Relaxed crystal structures

LuCu7O12 (Im-3), relaxed in r2SCAN+U:
{"group": "Im-3", "cell": {"a": 7.231}, "sites": [["Lu", "2a", 0, 0, 0], ["Cu", "6b", 0, 0.5, 0.5], ["Cu", "8c", 0.25, 0.25, 0.25], ["O", "24g", 0, 0.1671, 0.3054]]}

LuCu6O8 (Pm-3), relaxed in r2SCAN+U:
{"group": "Pm-3", "cell": {"a": 5.465}, "sites": [["Lu", "1a", 0, 0, 0], ["Cu", "6f", 0.2615, 0, 0.5], ["O", "8i", 0.2414, 0.2414, 0.2414]]}

Lu2CuO4 (I4/mmm), relaxed in r2SCAN+U:
{"group": "I4/mmm", "cell": {"a": 3.807, "c": 11.34}, "sites": [["Lu", "4e", 0, 0, 0.3481], ["Cu", "2a", 0, 0, 0], ["O", "4c", 0, 0.5, 0], ["O", "4d", 0, 0.5, 0.25]]}

CuO2 (Pa-3), relaxed in r2SCAN+U:
{"group": "Pa-3", "cell": {"a": 4.762}, "sites": [["Cu", "4a", 0, 0, 0], ["O", "8c", 0.3717, 0.3717, 0.3717]]}

Cu2O3 (R-3c), relaxed in r2SCAN+U:
{"group": "R-3c", "cell": {"a": 4.925, "c": 13.447}, "sites": [["Cu", "12c", 0, 0, 0.3479], ["O", "18e", 0.3049, 0, 0.25]]}
